Relaxed structures: I41/amd Mo2N(001) on P63/mmc Ti(10-10)

3 cells of Mo2N(001) on 4 of Ti(10-10), with [110] along [1-210]; the film is strained by +2.8% and −2.6% in the plane and +0.5% along its normal. The learned potential PET-MAD placed the film on the substrate, for up to three pairs of terminations. DFT then relaxed up to 6 Å on each side of the interface, with the rest of the substrate held and the rest of the film rigid, and the same atoms of each slab alone.

The interface (36 Mo, 18 N and 40 Ti atoms), relaxed in r2SCAN+rVV10:
94
Lattice="-5.86 0 0 -2.93 -9.275 0 0 0 35.84" pbc="T T F"
Ti -5.872 -5.793 6.57
Ti -2.942 -5.793 6.57
Ti -5.872 -1.156 6.57
Ti -2.942 -1.156 6.57
Ti -7.335 -8.115 7.371
Ti -4.405 -8.115 7.371
Ti -4.405 -3.477 7.371
Ti -1.475 -3.477 7.371
Ti -7.331 -5.793 8.958
Ti -4.401 -5.793 8.958
Ti -4.401 -1.156 8.958
Ti -1.471 -1.156 8.958
Ti -5.864 -8.111 9.775
Ti -2.934 -8.111 9.775
Ti -5.864 -3.474 9.775
Ti -2.934 -3.474 9.775
Ti -5.86 -5.797 11.464
Ti -2.93 -5.797 11.464
Ti -5.86 -1.159 11.464
Ti -2.93 -1.159 11.464
Ti -7.325 -8.116 12.31
Ti -4.395 -8.116 12.31
Ti -4.395 -3.478 12.31
Ti -1.465 -3.478 12.31
Ti -4.398 -1.18 13.876
Ti -7.319 -5.807 14.018
Ti -1.417 -1.142 13.951
Ti -4.371 -5.784 14.1
Ti -5.886 -8.069 14.817
Ti -2.925 -8.079 14.847
Ti -2.945 -3.507 14.792
Ti -5.947 -3.542 14.891
Ti -2.882 -1.15 16.224
Ti -5.646 -1.149 16.276
Ti -2.385 -5.6 16.738
Ti -5.289 -5.977 16.985
Ti -4.298 -8.556 17.349
Ti -4.373 -3.274 17.315
Ti -7.245 -8.315 17.42
Ti -1.497 -2.916 17.497
N -7.031 -6.314 18.139
Mo -3.118 -1.171 19.06
Mo -2.968 -7.136 19.242
Mo -6.155 -4.484 19.203
Mo -5.985 -1.24 19.157
N -4.447 -8.891 19.327
N -4.581 -2.85 19.277
Mo -5.903 -7.389 19.441
Mo -3.129 -4.34 19.39
Mo -7.45 -8.959 21.045
Mo -1.616 -2.747 21.016
Mo -4.526 -5.836 21.117
N -3.047 -1.212 21.202
N -3.044 -7.392 21.319
Mo -7.488 -5.803 21.259
N -6.01 -4.292 21.297
Mo -4.529 -2.749 21.329
Mo -4.456 -8.998 21.385
Mo -5.956 -7.433 23.101
Mo -3.071 -4.276 23.105
Mo -5.985 -1.209 23.121
N -7.438 -8.945 23.164
N -4.51 -5.86 23.209
N -1.581 -2.773 23.162
Mo -3.043 -1.216 23.318
Mo -3.068 -7.426 23.39
Mo -5.963 -4.282 23.383
Mo -4.498 -8.929 25.021
Mo -7.428 -5.838 25.021
Mo -4.498 -2.746 25.021
N -6.004 -7.424 25.21
N -3.074 -4.332 25.21
N -6.004 -1.24 25.21
Mo -7.44 -8.976 25.277
Mo -4.51 -5.884 25.277
Mo -1.58 -2.792 25.277
N -4.536 -8.955 27.089
N -7.466 -5.864 27.089
N -4.536 -2.772 27.089
Mo -3.083 -7.384 27.212
Mo -6.013 -4.292 27.212
Mo -3.083 -1.2 27.212
Mo -5.977 -7.418 27.331
Mo -3.047 -4.327 27.331
Mo -5.977 -1.235 27.331
Mo -7.456 -8.923 29.039
Mo -4.526 -5.831 29.039
Mo -1.596 -2.739 29.039
Mo -4.426 -9.021 29.086
Mo -7.356 -5.93 29.086
Mo -4.426 -2.838 29.086
N -3.085 -7.36 29.379
N -6.015 -4.268 29.379
N -3.085 -1.177 29.379

The strained slab of I41/amd Mo2N(001) alone (36 Mo and 18 N atoms), relaxed in r2SCAN+rVV10:
54
Lattice="-5.86 0 0 -2.93 -9.275 0 0 0 24" pbc="T T F"
N -4.495 -8.961 6.798
N -7.425 -5.869 6.798
N -4.495 -2.778 6.798
Mo -3.028 -7.418 7.082
Mo -5.958 -4.326 7.082
Mo -3.028 -1.234 7.082
Mo -5.962 -7.416 7.161
Mo -3.031 -4.324 7.161
Mo -5.962 -1.232 7.161
Mo -7.423 -8.959 8.825
Mo -4.493 -5.867 8.825
Mo -1.563 -2.776 8.825
Mo -4.504 -8.967 8.96
Mo -7.434 -5.875 8.96
Mo -4.504 -2.784 8.96
N -3.041 -7.423 9.09
N -5.971 -4.331 9.09
N -3.041 -1.24 9.09
Mo -5.974 -7.414 10.925
Mo -3.044 -4.323 10.925
Mo -5.974 -1.231 10.925
N -7.437 -8.97 10.961
N -4.507 -5.878 10.961
N -1.577 -2.786 10.961
Mo -3.046 -7.437 11.186
Mo -5.976 -4.345 11.186
Mo -3.046 -1.254 11.186
Mo -4.499 -8.961 12.819
Mo -7.429 -5.869 12.819
Mo -4.499 -2.778 12.819
N -6.004 -7.456 13.009
N -3.074 -4.364 13.009
N -6.004 -1.272 13.009
Mo -7.441 -9.008 13.075
Mo -4.511 -5.916 13.075
Mo -1.581 -2.824 13.075
N -4.537 -8.987 14.888
N -7.467 -5.896 14.888
N -4.537 -2.804 14.888
Mo -3.083 -7.416 15.011
Mo -6.013 -4.324 15.011
Mo -3.083 -1.232 15.011
Mo -5.978 -7.45 15.129
Mo -3.048 -4.359 15.129
Mo -5.978 -1.267 15.129
Mo -7.457 -8.955 16.837
Mo -4.527 -5.863 16.837
Mo -1.597 -2.771 16.837
Mo -4.426 -9.053 16.884
Mo -7.356 -5.962 16.884
Mo -4.426 -2.87 16.884
N -3.086 -7.392 17.178
N -6.016 -4.3 17.178
N -3.086 -1.208 17.178
